Relaxed structures: AuAl2 with Pt on 1 of 7 Au sites and Sn on 7 of 14 Al sites

The cell and atoms relaxed within their starting symmetry. The learned potential PET-MAD chose the sites of any additives.

The crystal (Al7Au6PtSn7), relaxed in r2SCAN:
{"group": "R3", "cell": {"a": 11.89, "c": 10.98}, "sites": [["Al", "3a", 0, 0, 0.5216], ["Al", "9b", 0.046, 0.2252, 0.2113], ["Al", "9b", 0.1549, 0.7096, 0.0314], ["Au", "9b", 0.065, 0.2593, 0.968], ["Au", "9b", 0.1477, 0.7289, 0.2674], ["Pt", "3a", 0, 0, 0.2931], ["Sn", "3a", 0, 0, 0.0452], ["Sn", "9b", 0.0498, 0.2381, 0.7024], ["Sn", "9b", 0.1391, 0.7152, 0.5327]]}
